Relaxed structures: Si0.4375Ge0.5625/Si0.8125Ge0.1875 on Si0.75Ge0.25(001)

Each layer is strained to the substrate's lattice, and an alloy is one quasirandom cell.

A superlattice of the two layers (Ge36Si60), relaxed in r2SCAN:
96
Lattice="7.7584 0 0 0 7.7584 0 0 0 33.1323" pbc="T T T"
Ge 0.01 3.881 0.683
Ge 3.868 3.89 0.697
Ge 3.904 7.746 0.707
Si 7.735 7.753 0.703
Ge 5.827 3.897 2.131
Ge 1.909 7.734 2.108
Si 5.848 7.739 2.096
Ge 1.93 3.905 2.151
Ge 5.826 1.897 3.526
Si 1.906 5.832 3.531
Si 5.853 5.857 3.491
Ge 1.934 1.928 3.559
Si 3.889 1.926 4.917
Si 7.75 1.907 4.939
Ge 3.889 5.831 4.861
Si 7.749 5.853 4.884
Ge 3.881 0.014 6.324
Ge 3.912 3.864 6.296
Ge 7.727 3.894 6.263
Si 7.756 7.744 6.293
Ge 1.927 3.9 7.702
Si 5.834 3.901 7.7
Si 1.906 7.735 7.673
Si 5.851 7.737 7.675
Si 5.829 5.828 9.035
Ge 1.9 1.898 9.093
Ge 5.859 1.931 9.062
Si 1.929 5.855 9.062
Ge 3.887 5.834 10.424
Ge 3.889 1.926 10.484
Si 7.747 1.906 10.512
Ge 7.75 5.855 10.455
Si 7.728 0.013 11.892
Ge 3.881 3.897 11.883
Ge 7.756 3.865 11.859
Ge 3.91 7.741 11.92
Ge 1.929 3.902 13.312
Ge 5.829 3.902 13.322
Ge 1.904 7.739 13.296
Si 5.853 7.735 13.301
Ge 1.938 1.941 14.741
Ge 5.822 1.904 14.72
Si 1.905 5.821 14.705
Si 5.855 5.852 14.696
Si 3.885 1.931 16.118
Si 7.755 1.936 16.125
Si 0.003 5.826 16.079
Ge 3.878 5.83 16.056
Si 3.904 3.871 17.443
Si 7.735 3.89 17.438
Si 0.029 7.75 17.448
Si 3.851 0.011 17.46
Ge 1.941 3.882 18.817
Si 5.819 3.906 18.801
Ge 5.819 7.732 18.807
Si 1.94 7.756 18.832
Si 1.939 1.919 20.201
Ge 5.819 1.967 20.203
Si 1.941 5.839 20.202
Si 5.818 5.794 20.196
Si 3.884 5.818 21.547
Si 7.755 5.818 21.538
Si 0.025 1.94 21.566
Si 3.855 1.939 21.573
Si 0.004 3.887 22.894
Si 3.876 3.886 22.908
Si 3.883 7.751 22.908
Si 7.755 7.75 22.893
Si 1.932 3.908 24.238
Si 1.932 7.731 24.238
Si 5.827 0 24.254
Si 5.827 3.88 24.254
Ge 1.914 1.944 25.601
Si 5.844 1.937 25.602
Si 1.914 5.815 25.6
Si 5.843 5.822 25.601
Ge 3.906 1.942 27.002
Si 7.734 1.941 26.997
Si 0.003 5.818 26.971
Ge 3.875 5.817 26.973
Si 7.735 3.887 28.331
Si 0.022 7.752 28.327
Si 3.901 3.888 28.378
Si 3.855 7.751 28.369
Si 1.93 -0.001 29.718
Ge 1.928 3.878 29.733
Si 5.83 3.908 29.712
Ge 5.825 7.727 29.704
Si 1.933 1.906 31.105
Ge 5.823 1.961 31.099
Si 5.828 5.798 31.102
Si 1.929 5.85 31.099
Si 3.879 5.822 32.425
Si 0.02 1.909 32.472
Si 3.857 1.935 32.459
Si 7.757 5.845 32.451
